Relaxed point defects in In3GaN4 (Cm)

Each is one defect in a periodic cell, named by the atoms that it adds and removes. Nearby atoms may have rearranged, and its site needn't be the most stable one. Unless it was free, the lattice is the bulk crystal's, which may come from another functional.

One N vacancy (Ga9In27N35, charge +3), relaxed in r2SCAN:
71
Lattice="0 -10.3473 0 9.875 0 5.292 -9.1461 -5.1737 5.2959" pbc="T T T"
N 1.864 -6.835 1.116
N 1.863 -3.506 1.114
Ga 1.951 -5.171 2.24
Ga 1.96 -8.177 2.485
Ga 1.959 -2.163 2.48
In 4.789 -10.35 2.586
In -1.524 -8.624 2.598
In -1.506 -5.178 2.6
In -1.524 -1.734 2.596
N -2.64 -10.353 3.138
N 3.685 -8.594 3.145
N -2.658 -6.898 3.149
N 3.686 -5.176 3.148
N -2.66 -3.459 3.15
N 3.685 -1.76 3.143
N -5.875 -10.346 3.502
N 0.444 -8.599 3.532
N -5.883 -6.958 3.461
N 0.461 -5.169 3.525
N -5.885 -3.386 3.46
N 0.446 -1.738 3.527
In -5.498 -5.171 4.445
In -5.764 -12.047 4.805
In 0.577 -10.343 4.817
In -5.765 -8.644 4.804
In 6.866 -8.597 4.787
In 6.895 -5.17 4.821
In 6.862 -1.745 4.785
In 0.514 -6.856 4.871
In 0.515 -3.481 4.869
In -2.804 -13.775 5.301
In 3.55 -12.072 5.328
In -2.783 -10.352 5.287
In 3.551 -8.627 5.33
In -2.804 -6.927 5.299
In 3.539 -5.176 5.299
N -3.912 -12.065 5.813
N 2.441 -10.35 5.806
N -3.912 -8.639 5.811
N 8.779 -8.608 5.816
N 2.422 -6.905 5.788
N -3.944 -5.178 5.812
N 8.76 -5.178 5.823
N 2.423 -3.447 5.788
N 8.775 -1.75 5.814
N -0.964 -13.789 6.447
N 5.426 -12.056 6.419
N -0.922 -10.344 6.418
N 5.428 -8.633 6.421
N -0.965 -6.899 6.448
N 5.403 -5.17 6.435
Ga -0.854 -12.049 7.511
Ga 5.495 -10.345 7.516
Ga -0.855 -8.638 7.512
Ga 5.519 -6.923 7.453
Ga -0.915 -5.17 7.468
Ga 5.518 -3.417 7.454
In 2.015 -13.773 7.854
In -4.266 -12.039 7.885
In 2.032 -10.353 7.881
In -4.267 -8.661 7.882
In 2.016 -6.933 7.855
N 0.882 -5.179 8.342
N 0.88 -12.072 8.433
N 0.879 -8.633 8.431
N -2.327 -12.056 8.813
N -2.329 -8.635 8.811
N -2.37 -5.17 8.805
In 0.413 -5.18 10.363
In 0.724 -12.051 10.567
In 0.723 -8.654 10.565

One N vacancy (Ga9In27N35, charge +1), loosely relaxed in r2SCAN:
71
Lattice="0 -10.3473 0 9.875 0 5.292 -9.1461 -5.1737 5.2959" pbc="T T T"
In 0.004 -0.005 0.007
N 1.897 -10.347 1.136
N 1.865 -6.894 1.129
N 1.864 -3.45 1.129
Ga 1.946 -8.606 2.212
Ga 1.937 -5.172 2.21
Ga 1.945 -1.736 2.212
In -1.521 -12.082 2.606
In -1.52 -8.626 2.603
In 4.833 -6.891 2.596
In -1.497 -5.181 2.586
In 4.834 -3.465 2.596
N -2.661 -10.354 3.149
N 3.702 -8.642 3.109
N 3.677 -5.177 3.136
N 3.707 -1.711 3.103
N -2.666 -6.884 3.172
N -2.667 -3.478 3.179
N -5.888 -10.346 3.506
N 0.463 -8.619 3.505
N -5.857 -6.883 3.539
N 0.463 -5.172 3.513
N -5.856 -3.46 3.537
N 0.462 -1.725 3.505
In -5.797 -12.056 4.808
In 0.555 -10.345 4.798
In -5.796 -8.635 4.81
In 6.888 -8.623 4.796
In 0.547 -6.896 4.803
In -5.784 -5.171 4.821
In 6.891 -5.172 4.803
In 0.545 -3.447 4.801
In 6.885 -1.721 4.795
In -2.794 -10.353 5.294
In 3.547 -8.634 5.279
In -2.832 -6.857 5.312
In 3.531 -5.177 5.292
In -2.839 -3.508 5.319
In 3.549 -1.717 5.277
N -3.914 -12.1 5.808
N 2.429 -10.351 5.798
N -3.912 -8.604 5.81
N 8.759 -8.632 5.816
N 2.424 -6.91 5.808
N 8.762 -5.177 5.805
N 2.426 -3.44 5.801
N 8.752 -1.726 5.82
N -0.959 -13.813 6.42
N 5.409 -12.074 6.431
N -0.933 -10.343 6.426
N 5.407 -8.618 6.431
N -0.96 -6.874 6.422
N 5.401 -5.172 6.425
Ga -0.867 -12.07 7.507
Ga 5.479 -10.344 7.507
Ga -0.868 -8.621 7.507
Ga 5.484 -6.891 7.5
Ga -0.839 -5.172 7.515
Ga 5.486 -3.454 7.501
In -4.304 -5.174 7.796
In 2.014 -10.349 7.871
In 2.04 -6.902 7.888
In 2.04 -3.454 7.885
N 0.879 -12.084 8.426
N 0.876 -8.616 8.426
N 0.89 -5.178 8.442
N -2.347 -12.069 8.805
N -2.346 -8.622 8.805
N -2.363 -5.173 8.771
In 0.724 -12.078 10.582
In 0.722 -8.622 10.582

One N vacancy (Ga9In27N35, charge +2, atomic moments summing to 0.6 μB), loosely relaxed in r2SCAN:
71
Lattice="0 -10.3473 0 9.875 0 5.292 -9.1461 -5.1737 5.2959" pbc="T T T"
N 1.86 -6.828 1.109
N 1.862 -3.513 1.107
Ga 1.957 -5.17 2.237
Ga 1.951 -8.212 2.446
Ga 1.953 -2.124 2.438
In 4.788 -10.348 2.582
In -1.522 -8.627 2.578
In -1.503 -5.179 2.595
In -1.524 -1.734 2.576
N -2.64 -10.354 3.136
N 3.678 -8.592 3.141
N -2.652 -6.901 3.14
N 3.697 -5.175 3.144
N -2.654 -3.458 3.141
N 3.68 -1.759 3.14
N -5.875 -10.348 3.495
N 0.442 -8.599 3.529
N -5.886 -6.937 3.47
N 0.464 -5.17 3.522
N -5.891 -3.41 3.474
N 0.445 -1.738 3.522
In -5.79 -5.173 4.654
In -5.771 -12.056 4.793
In 0.58 -10.344 4.811
In -5.771 -8.638 4.79
In 6.925 -8.634 4.794
In 6.889 -5.171 4.816
In 6.918 -1.71 4.793
In 0.506 -6.861 4.865
In 0.507 -3.477 4.861
In 3.566 -12.077 5.323
In -2.788 -10.352 5.281
In 3.567 -8.621 5.325
In -2.846 -6.898 5.285
In 3.532 -5.175 5.295
In -2.844 -3.456 5.287
N -3.916 -12.066 5.811
N 2.451 -10.35 5.796
N 8.828 -8.655 5.805
N -3.916 -8.638 5.807
N 2.418 -6.908 5.782
N -4.016 -5.177 5.793
N 8.758 -5.177 5.815
N 2.417 -3.443 5.781
N 8.819 -1.704 5.803
N -0.984 -13.797 6.436
N 5.442 -12.07 6.421
N -0.924 -10.344 6.412
N 5.446 -8.623 6.419
N -0.989 -6.893 6.437
N 5.398 -5.171 6.426
Ga -0.859 -12.057 7.502
Ga 5.497 -10.345 7.508
Ga -0.86 -8.63 7.503
Ga 5.504 -6.895 7.48
Ga -0.904 -5.172 7.5
Ga 5.5 -3.448 7.483
In 2.013 -13.78 7.852
In -4.261 -12.049 7.888
In 2.031 -10.351 7.872
In -4.263 -8.649 7.883
In 2.016 -6.92 7.853
N 0.878 -12.069 8.42
N 0.879 -8.632 8.419
N 0.871 -5.176 8.362
N -2.32 -12.072 8.822
N -2.323 -8.621 8.819
N -2.391 -5.171 8.79
In 0.762 -5.182 10.498
In 0.716 -12.059 10.56
In 0.715 -8.642 10.559

One Ga vacancy (Ga8In27N36, charge -3), loosely relaxed in r2SCAN:
71
Lattice="0 -10.3473 0 9.875 0 5.292 -9.1461 -5.1737 5.2959" pbc="T T T"
In 0.004 -10.353 0.034
N 1.863 -6.886 1.117
N 1.865 -3.453 1.117
N 1.902 -10.341 1.154
Ga 1.947 -8.621 2.198
Ga 1.954 -5.169 2.206
Ga 1.952 -1.714 2.195
In 4.784 -10.352 2.575
In -1.515 -8.615 2.618
In -1.504 -5.179 2.611
In -1.516 -1.745 2.619
N 3.656 -8.597 3.131
N 3.689 -5.178 3.143
N 3.661 -1.761 3.132
N -2.657 -10.354 3.158
N -2.659 -6.891 3.154
N -2.66 -3.47 3.155
N -5.88 -10.346 3.5
N 0.477 -8.639 3.467
N -5.866 -6.923 3.499
N 0.481 -5.171 3.504
N -5.875 -3.423 3.497
N 0.481 -1.7 3.46
N 6.485 -10.344 3.733
In -5.79 -12.073 4.79
In 0.534 -10.346 4.798
In -5.787 -8.62 4.792
In 6.903 -8.637 4.778
In 0.562 -6.918 4.798
In -5.85 -5.172 4.752
In 6.894 -5.171 4.807
In 0.562 -3.421 4.791
In 6.903 -1.702 4.78
In -2.786 -10.356 5.323
In 3.58 -8.637 5.286
In -2.78 -6.892 5.343
In 3.538 -5.179 5.303
In -2.781 -3.467 5.345
In 3.579 -1.722 5.288
N -3.943 -12.067 5.81
N 2.43 -10.353 5.788
N -3.939 -8.641 5.809
N 8.754 -8.616 5.834
N 2.45 -6.918 5.797
N -3.965 -5.181 5.782
N 8.765 -5.177 5.82
N 2.447 -3.441 5.795
N 8.754 -1.741 5.835
N -0.926 -13.453 6.2
N -0.923 -7.215 6.217
N -0.925 -10.341 6.436
N 5.409 -5.174 6.433
N 5.412 -12.093 6.463
N 5.412 -8.604 6.462
Ga -0.854 -12.049 7.455
Ga 5.488 -10.348 7.497
Ga -0.851 -8.635 7.457
Ga 5.487 -6.906 7.523
Ga 5.484 -3.445 7.525
In -4.304 -12.08 7.887
In 2.03 -10.353 7.868
In -4.301 -8.625 7.887
In 1.988 -6.892 7.872
In 1.974 -3.471 7.867
N 0.877 -12.058 8.436
N 0.88 -8.647 8.436
N 1.148 -5.183 8.616
N -2.334 -12.055 8.803
N -2.332 -8.633 8.805
In 0.722 -12.082 10.576
In 0.724 -8.62 10.576

One Ga vacancy (Ga8In27N36, charge -2, atomic moments summing to 0.7 μB), loosely relaxed in r2SCAN:
71
Lattice="0 -10.3473 0 9.875 0 5.292 -9.1461 -5.1737 5.2959" pbc="T T T"
In 0.007 -10.348 0.014
N 1.899 -10.346 1.15
N 1.868 -6.885 1.12
N 1.867 -3.454 1.122
Ga 1.948 -8.62 2.191
Ga 1.958 -5.171 2.206
Ga 1.949 -1.722 2.195
In 4.769 -10.351 2.582
In -1.518 -8.617 2.604
In 4.837 -6.902 2.6
In -1.508 -5.182 2.61
In 4.839 -3.453 2.598
In -1.518 -1.738 2.599
N 3.656 -8.596 3.136
N 3.658 -1.759 3.139
N -2.651 -10.353 3.152
N -2.659 -6.896 3.156
N 3.686 -5.176 3.152
N -2.654 -3.461 3.157
N -5.871 -10.348 3.503
N 0.471 -8.644 3.462
N -5.874 -6.922 3.502
N 0.478 -5.176 3.505
N -5.869 -3.425 3.501
N 0.47 -1.706 3.471
N 6.516 -10.335 3.69
In -5.789 -12.072 4.794
In 0.555 -10.343 4.786
In -5.791 -8.622 4.794
In 6.901 -8.636 4.785
In 0.581 -6.929 4.778
In -5.839 -5.174 4.758
In 6.892 -5.166 4.825
In 0.59 -3.428 4.772
In 6.907 -1.698 4.771
In -2.813 -13.809 5.325
In -2.801 -10.35 5.306
In 3.576 -8.634 5.291
In -2.797 -6.903 5.33
In 3.538 -5.181 5.312
In 3.578 -1.725 5.293
N -3.937 -12.064 5.817
N 2.434 -10.354 5.793
N -3.941 -8.641 5.815
N 8.758 -8.615 5.826
N 2.445 -6.918 5.803
N -3.951 -5.182 5.794
N 8.767 -5.175 5.825
N 2.444 -3.44 5.806
N 8.759 -1.735 5.822
N -0.933 -13.417 6.201
N -0.924 -7.255 6.21
N -0.926 -10.351 6.404
N 5.407 -5.174 6.441
N 5.422 -12.086 6.451
N 5.415 -8.608 6.456
Ga -0.852 -12.017 7.512
Ga 5.493 -10.347 7.499
Ga -0.851 -8.665 7.495
Ga 5.483 -6.904 7.525
Ga 5.488 -3.445 7.521
In 2.043 -10.353 7.872
In 1.983 -6.889 7.879
In 1.987 -3.473 7.883
N 0.884 -12.054 8.443
N 0.883 -8.656 8.439
N 1.077 -5.179 8.569
N -2.339 -12.048 8.816
N -2.336 -8.639 8.81
In 0.726 -12.078 10.585
In 0.727 -8.62 10.581

One In vacancy (Ga9In26N36, charge -3), loosely relaxed in r2SCAN:
71
Lattice="0 -10.3473 0 9.875 0 5.292 -9.1461 -5.1737 5.2959" pbc="T T T"
In 0.019 -6.909 0.028
In 0.018 -3.448 0.024
In 0.008 -0.003 0.004
N 1.889 -10.345 1.107
N 1.911 -6.872 1.098
N 1.907 -3.469 1.1
Ga 1.924 -8.623 2.232
Ga 1.938 -5.173 2.217
Ga 1.927 -1.721 2.233
In -1.455 -12.043 2.622
In -1.455 -8.657 2.623
In -1.471 -5.179 2.624
In 4.826 -0.005 2.588
N -2.688 -10.352 3.129
N 3.698 -8.616 3.112
N -2.654 -6.905 3.131
N 3.691 -5.179 3.135
N -2.65 -3.451 3.132
N 3.7 -1.742 3.113
N 0.464 -8.515 3.403
N 0.466 -1.819 3.408
N -5.931 -10.342 3.466
N -5.873 -6.895 3.51
N -5.871 -3.442 3.509
N 0.484 -5.168 3.556
In -5.769 -12.028 4.775
In -5.772 -8.655 4.777
In 6.868 -8.638 4.837
In 0.558 -6.981 4.795
In -5.778 -5.168 4.8
In 6.893 -5.171 4.806
In 0.561 -3.357 4.797
In 6.872 -1.707 4.833
In 3.471 -12.023 5.277
In -2.658 -10.35 5.3
In 3.46 -8.682 5.272
In -2.791 -6.912 5.286
In 3.529 -5.178 5.288
In -2.789 -3.441 5.286
N -3.894 -12.055 5.785
N 2.389 -10.355 5.755
N -3.896 -8.646 5.784
N 8.754 -8.635 5.799
N 2.433 -6.898 5.815
N -3.901 -5.177 5.804
N 8.765 -5.178 5.822
N 2.435 -3.457 5.817
N 8.756 -1.721 5.799
N -0.937 -13.787 6.45
N 5.386 -12.076 6.427
N 5.378 -8.612 6.426
N -0.938 -6.9 6.448
N 5.401 -5.17 6.428
N -1.055 -10.346 6.651
Ga -0.885 -12.038 7.541
Ga 5.446 -10.343 7.495
Ga -0.883 -8.651 7.535
Ga 5.485 -6.903 7.497
Ga -0.855 -5.17 7.501
Ga 5.489 -3.438 7.498
In 1.924 -10.353 7.747
In 2.025 -13.783 7.884
In -4.304 -12.073 7.863
In -4.303 -8.633 7.862
In 2.023 -6.918 7.882
N 0.889 -5.177 8.433
N 0.865 -12.088 8.469
N 0.866 -8.615 8.464
N -2.347 -5.172 8.804
N -2.379 -12.101 8.863
N -2.377 -8.592 8.859

One In vacancy (Ga9In26N36, charge -2, atomic moments summing to 0.7 μB), loosely relaxed in r2SCAN:
71
Lattice="0 -10.3473 0 9.875 0 5.292 -9.1461 -5.1737 5.2959" pbc="T T T"
In 0.011 -6.9 0.013
In 0.013 -3.445 0.023
N 1.889 -10.35 1.112
N 1.893 -6.891 1.117
N 1.901 -3.478 1.107
Ga 1.987 -8.635 2.189
Ga 1.944 -5.176 2.221
Ga 1.938 -1.729 2.222
In -1.476 -12.058 2.611
In -1.52 -8.671 2.605
In -1.486 -5.174 2.617
N -2.694 -10.365 3.138
N 3.71 -8.618 3.115
N -2.644 -6.907 3.139
N 3.689 -5.183 3.139
N -2.659 -3.453 3.135
N 3.697 -1.742 3.11
N 0.469 -8.46 3.37
N 0.46 -1.832 3.393
N -5.944 -10.35 3.471
N -5.869 -6.903 3.513
N -5.877 -3.447 3.51
N 0.475 -5.189 3.551
In -5.777 -12.039 4.776
In -5.776 -8.661 4.78
In 6.881 -8.634 4.829
In -5.773 -5.174 4.796
In 6.892 -5.169 4.805
In 0.552 -3.359 4.806
In 6.87 -1.71 4.83
In 0.559 -6.938 4.853
In -2.795 -13.79 5.29
In 3.472 -12.027 5.267
In -2.674 -10.356 5.313
In 3.503 -8.654 5.277
In -2.798 -6.915 5.294
In -9.14 -5.179 5.297
In 3.536 -5.168 5.291
N -3.905 -12.058 5.785
N 2.43 -10.328 5.76
N -3.9 -8.65 5.783
N 8.766 -8.631 5.813
N 2.441 -6.894 5.823
N -3.902 -5.178 5.805
N 8.765 -5.175 5.823
N 2.428 -3.451 5.811
N 8.753 -1.718 5.799
N -0.938 -13.788 6.445
N 5.38 -12.077 6.426
N 5.402 -8.613 6.436
N 5.403 -5.172 6.433
N -0.943 -6.901 6.453
N -1.04 -10.341 6.63
Ga -0.883 -12.032 7.53
Ga 5.431 -10.352 7.497
Ga -0.886 -8.655 7.539
Ga 5.487 -6.9 7.503
Ga -0.855 -5.166 7.508
Ga 5.481 -3.439 7.498
In 1.915 -10.346 7.747
In 2.024 -13.785 7.881
In -4.294 -12.067 7.864
In -4.305 -8.637 7.862
In 2.029 -6.916 7.894
In -4.309 -5.185 7.884
N 0.89 -5.176 8.433
N 0.866 -12.086 8.458
N 0.864 -8.612 8.463
N -2.343 -5.17 8.807
N -2.37 -12.097 8.858
N -2.38 -8.594 8.855

One interstitial N atom (Ga9In27N37, charge +1, atomic moments summing to 1.4 μB), loosely relaxed in r2SCAN:
73
Lattice="0 -10.3473 0 9.875 0 5.292 -9.1461 -5.1737 5.2959" pbc="T T T"
N 1.864 -3.375 1.126
N 1.878 -0.127 1.125
Ga 1.949 -1.75 2.23
Ga 1.977 -8.953 2.337
Ga 1.95 -4.906 2.33
In -1.503 -8.649 2.577
In 4.793 -6.934 2.572
In -1.513 -5.193 2.584
In -1.503 -1.749 2.591
N -2.648 -10.369 3.136
N -2.638 -6.925 3.132
N 3.686 -5.181 3.143
N -2.656 -3.47 3.14
N 3.709 -8.691 3.165
N 3.69 -1.755 3.154
N -5.86 -3.541 3.432
N -5.86 -10.342 3.459
N 0.467 -8.668 3.511
N -5.869 -6.935 3.497
N 0.45 -5.163 3.527
N 0.459 -1.743 3.525
In -5.572 -12.127 4.549
In 0.541 -10.385 4.838
In 6.88 -8.651 4.778
In -5.789 -8.648 4.804
In 0.571 -6.919 4.788
In -5.781 -5.217 4.798
In 6.844 -5.171 4.767
In 0.535 -3.444 4.841
In 6.904 -1.742 4.803
In -2.791 -10.352 5.288
In 3.551 -8.653 5.318
In -2.792 -6.927 5.282
In -9.131 -5.191 5.291
In 3.536 -5.201 5.306
In -2.789 -3.496 5.292
In 3.547 -1.752 5.3
N -3.898 -12.095 5.803
N 2.429 -10.375 5.804
N -3.92 -8.645 5.802
N 8.768 -8.637 5.792
N 2.43 -6.93 5.801
N -3.915 -5.207 5.803
N 8.705 -5.133 5.796
N 2.424 -3.475 5.799
N 8.764 -1.725 5.811
N -7.121 -12.753 6.175
N -7.4 -11.469 6.184
N -0.947 -13.823 6.437
N 5.418 -12.096 6.423
N -0.945 -10.356 6.431
N 5.428 -8.637 6.412
N -0.92 -6.918 6.411
N 5.41 -5.215 6.405
Ga -0.89 -12.088 7.469
Ga 5.514 -10.347 7.465
Ga -0.851 -8.63 7.502
Ga 5.494 -6.923 7.502
Ga -0.848 -5.204 7.504
Ga 5.513 -3.504 7.453
In 2.028 -10.361 7.874
In -4.294 -8.63 7.877
In 2.035 -6.925 7.88
In -4.278 -5.234 7.882
In 2.022 -3.486 7.871
N 0.869 -12.095 8.361
N 0.883 -8.646 8.435
N 0.886 -5.204 8.434
N -2.363 -12.089 8.785
N -2.339 -8.622 8.787
N -2.327 -5.202 8.798
In 0.505 -12.04 10.43
In 0.728 -8.617 10.583

One interstitial N atom (Ga9In27N37, charge +3), loosely relaxed in r2SCAN:
73
Lattice="0 -10.3473 0 9.875 0 5.292 -9.1461 -5.1737 5.2959" pbc="T T T"
In 0.002 -3.466 0.005
N 1.878 -3.459 1.107
N -0.508 -8.66 1.356
Ga 2.278 -8.639 1.885
Ga 1.995 -5.171 2.174
Ga 2 -1.744 2.169
N 0.333 -8.641 2.402
In -2.288 -8.635 2.622
In -1.508 -5.192 2.57
In -1.505 -1.727 2.571
N 3.701 -5.179 3.117
N -2.635 -3.459 3.09
N 3.705 -1.749 3.116
N -2.837 -10.529 3.177
N 3.725 -8.642 3.152
N -2.836 -6.739 3.176
N -5.952 -10.343 3.458
N -5.949 -6.922 3.457
N 0.477 -5.215 3.455
N -5.839 -3.457 3.455
N 0.483 -1.69 3.453
N -0.175 -8.614 3.623
In -5.682 -12.059 4.699
In 6.649 -8.63 4.651
In -5.678 -5.205 4.696
In 0.542 -3.452 4.745
In -5.792 -8.632 4.763
In 6.9 -5.168 4.782
In 6.901 -1.748 4.786
In 0.519 -10.439 4.862
In 0.526 -6.812 4.863
In 3.511 -5.162 5.244
In -2.769 -3.463 5.247
In 3.509 -1.759 5.242
In -9.006 -12.022 5.296
In -2.803 -10.385 5.338
In 3.5 -8.635 5.308
In -2.799 -6.891 5.337
In -9.003 -5.259 5.29
N -3.887 -12.118 5.814
N 2.404 -10.36 5.8
N -3.911 -8.637 5.764
N 2.41 -6.909 5.8
N -3.884 -5.158 5.812
N 8.774 -5.238 5.79
N 2.385 -3.461 5.775
N 8.776 -1.695 5.792
N -7.124 -12.033 6.33
N -7.118 -5.236 6.324
N 5.375 -5.146 6.348
N 5.373 -1.766 6.348
N -0.918 -13.806 6.399
N -0.934 -10.371 6.454
N 5.488 -8.628 6.454
N -0.932 -6.89 6.454
Ga 5.503 -3.456 7.448
Ga -0.847 -12.12 7.496
Ga 5.357 -10.498 7.471
Ga -0.865 -8.63 7.518
Ga 5.356 -6.762 7.469
Ga -0.843 -5.146 7.498
In -4.314 -12.055 7.858
In 1.957 -10.369 7.886
In -4.302 -8.639 7.853
In 1.961 -6.911 7.883
In -4.306 -5.223 7.856
In 2.066 -3.466 7.854
N 0.85 -8.639 8.444
N 0.861 -12.144 8.469
N 0.868 -5.139 8.465
N -2.325 -12.076 8.797
N -2.347 -8.632 8.788
N -2.319 -5.186 8.802

One interstitial N atom (Ga9In27N37, charge -1), loosely relaxed in r2SCAN:
73
Lattice="0 -10.3473 0 9.875 0 5.292 -9.1461 -5.1737 5.2959" pbc="T T T"
In 0.006 -6.899 0.003
N 1.855 -6.768 1.14
N 1.837 -3.553 1.11
Ga 1.942 -5.146 2.226
Ga 1.895 -1.912 2.212
Ga 2.008 -8.349 2.327
In -1.49 -8.619 2.551
In -1.505 -5.156 2.598
In -1.521 -1.717 2.551
N -2.64 -10.335 3.131
N -2.628 -6.901 3.112
N 3.687 -5.108 3.149
N -2.666 -3.431 3.119
N 3.628 -1.729 3.129
N 3.74 -8.409 3.285
N -5.843 -6.897 3.439
N -5.876 -3.384 3.425
N -5.862 -10.328 3.517
N 0.458 -8.564 3.519
N 0.456 -5.152 3.537
N 0.423 -1.734 3.517
In 6.879 -8.63 4.743
In -5.641 -5.128 4.655
In 6.819 -1.672 4.719
In -5.81 -12.078 4.823
In 0.569 -10.322 4.767
In -5.816 -8.575 4.803
In 0.551 -6.863 4.843
In 6.902 -5.135 4.8
In 0.537 -3.432 4.829
In -2.782 -13.763 5.279
In 3.526 -12.038 5.273
In -2.804 -10.337 5.277
In -2.765 -6.925 5.27
In 3.535 -5.145 5.293
In 9.852 -3.458 5.284
In 3.562 -8.566 5.371
N -3.802 -5.186 5.737
N -3.922 -12.058 5.81
N 2.425 -10.308 5.802
N -3.929 -8.616 5.787
N 8.778 -8.65 5.766
N 2.414 -6.851 5.85
N 8.755 -5.186 5.814
N 2.419 -3.418 5.805
N 8.66 -1.774 5.759
N -7.369 -5.792 6.106
N -0.939 -13.752 6.433
N 5.396 -12.028 6.393
N -0.924 -10.322 6.403
N 5.457 -8.614 6.424
N -0.934 -6.895 6.436
N 5.415 -5.149 6.405
N -6.592 -14.93 6.509
Ga -0.837 -12.032 7.5
Ga 5.491 -10.327 7.505
Ga -0.85 -8.61 7.496
Ga 5.52 -6.893 7.469
Ga -0.939 -5.147 7.482
Ga 5.489 -3.398 7.451
In -4.603 -15.411 7.725
In 2.002 -13.787 7.877
In -4.251 -11.969 7.902
In 2.05 -10.332 7.886
In -4.316 -8.57 7.864
In 2.014 -6.856 7.921
N 0.893 -12.044 8.436
N 0.886 -8.614 8.43
N 0.812 -5.146 8.386
N -2.482 -5.138 8.71
N -2.294 -12.029 8.808
N -2.35 -8.613 8.772
In 0.669 -5.243 10.532

One interstitial N atom (Ga9In27N37, charge -3), loosely relaxed in r2SCAN:
73
Lattice="0 -10.3473 0 9.875 0 5.292 -9.1461 -5.1737 5.2959" pbc="T T T"
In 0.027 -3.449 0.016
N 1.875 -3.449 1.185
N 1.932 -6.635 1.34
N 1.938 -0.263 1.342
Ga 1.916 -8.619 1.968
Ga 1.981 -5.06 2.342
Ga 1.984 -1.835 2.343
In -1.548 -8.625 2.571
In 4.728 -6.877 2.553
In -1.429 -5.203 2.577
In -1.428 -1.703 2.576
In 4.727 -0.026 2.554
N -2.658 -10.369 3.144
N 3.635 -8.625 3.088
N -2.66 -6.884 3.144
N -2.523 -3.453 3.098
N 3.739 -5.107 3.251
N -5.624 -3.453 3.298
N 3.744 -1.798 3.253
N 0.452 -8.621 3.432
N -5.889 -10.364 3.519
N -5.89 -6.88 3.521
N 0.467 -5.117 3.614
N 0.467 -1.781 3.615
In -5.913 -12.183 4.804
In 0.572 -10.323 4.757
In -5.82 -8.623 4.827
In 6.848 -8.617 4.754
In 0.57 -6.92 4.762
In 6.967 -5.22 4.765
In -5.909 -5.063 4.807
In 6.968 -1.67 4.762
In 0.536 -3.448 4.949
N -7.529 -13.79 5.079
In 3.533 -8.626 5.245
In -2.866 -3.451 5.237
In -9.017 -15.43 5.323
In -9.023 -12.16 5.317
In -2.842 -10.367 5.285
In -2.841 -6.884 5.285
In 3.56 -5.143 5.382
In 3.563 -1.762 5.383
N -3.975 -12.079 5.778
N 2.434 -10.349 5.797
N -3.933 -8.626 5.824
N 8.65 -8.621 5.804
N 2.433 -6.904 5.799
N -3.973 -5.172 5.78
N 8.827 -5.215 5.789
N 8.829 -1.68 5.787
N 2.413 -3.452 5.934
N -1.03 -13.793 6.432
N 5.499 -12.032 6.367
N -0.95 -10.325 6.379
N 5.375 -8.621 6.426
N -0.952 -6.913 6.383
N 5.495 -5.209 6.368
Ga 5.658 -3.445 7.4
Ga -0.891 -12.065 7.479
Ga 5.476 -10.358 7.508
Ga -0.836 -8.62 7.478
Ga 5.475 -6.883 7.507
Ga -0.889 -5.171 7.482
In 2.012 -10.363 7.879
In -4.233 -8.626 7.927
In 2.012 -6.885 7.88
In 2.087 -13.797 8.087
N 0.813 -12.038 8.383
N 0.89 -8.625 8.431
N 0.816 -5.208 8.388
N -2.407 -12.065 8.741
N -2.406 -5.169 8.743
N -2.266 -8.62 8.817

One interstitial N atom (Ga9In27N37, charge +2, atomic moments summing to 0.7 μB), loosely relaxed in r2SCAN:
73
Lattice="0 -10.3473 0 9.875 0 5.292 -9.1461 -5.1737 5.2959" pbc="T T T"
N 1.749 -6.304 0.971
N 1.87 -3.376 1.143
N 1.878 -0.1 1.138
Ga 1.952 -1.739 2.232
Ga 1.987 -9.005 2.411
Ga 1.942 -4.817 2.423
In -1.5 -8.653 2.581
In 4.808 -6.928 2.577
In -1.513 -5.197 2.592
In -1.501 -1.752 2.592
N -2.65 -10.372 3.133
N -2.634 -6.93 3.132
N 3.686 -5.176 3.14
N -2.658 -3.475 3.135
N 3.692 -1.753 3.148
N 3.72 -8.691 3.16
N -5.861 -10.317 3.449
N -5.862 -3.55 3.427
N 0.468 -8.663 3.518
N -5.873 -6.928 3.5
N 0.439 -5.149 3.548
N 0.46 -1.737 3.525
In -5.479 -12.115 4.423
In 0.534 -10.387 4.847
In 6.851 -8.679 4.776
In -5.778 -8.633 4.809
In 0.576 -6.914 4.801
In -5.774 -5.219 4.802
In 6.841 -5.158 4.773
In 6.911 -1.746 4.809
In 0.528 -3.425 4.86
In -2.796 -10.351 5.285
In 3.547 -8.648 5.319
In -2.787 -6.931 5.283
In 3.539 -5.202 5.31
In -2.793 -3.506 5.289
In 3.551 -1.748 5.294
N -3.918 -12.103 5.797
N 2.43 -10.372 5.792
N 8.756 -8.667 5.792
N -3.916 -8.646 5.804
N 2.436 -6.926 5.801
N -3.912 -5.213 5.802
N 8.738 -5.16 5.802
N 2.43 -3.474 5.789
N 8.773 -1.745 5.812
N -7.161 -12.664 6.253
N -0.959 -13.825 6.436
N 5.419 -12.095 6.425
N -0.956 -10.358 6.426
N 5.423 -8.629 6.41
N -0.918 -6.923 6.412
N 5.417 -5.219 6.405
Ga -0.903 -12.09 7.436
Ga 5.522 -10.328 7.446
Ga 5.521 -3.517 7.436
Ga -0.848 -8.63 7.503
Ga 5.497 -6.924 7.509
Ga -0.846 -5.212 7.504
In 2.03 -10.354 7.857
In -4.283 -8.623 7.877
In 2.034 -6.93 7.876
In -4.268 -5.242 7.877
In 2.025 -3.504 7.854
N 0.877 -12.101 8.31
N 0.887 -8.653 8.436
N 0.889 -5.207 8.434
N -2.344 -12.091 8.797
N -2.333 -8.625 8.791
N -2.324 -5.215 8.794
In 0.339 -12.08 10.302
In 0.741 -8.628 10.579
In 0.743 -5.211 10.577
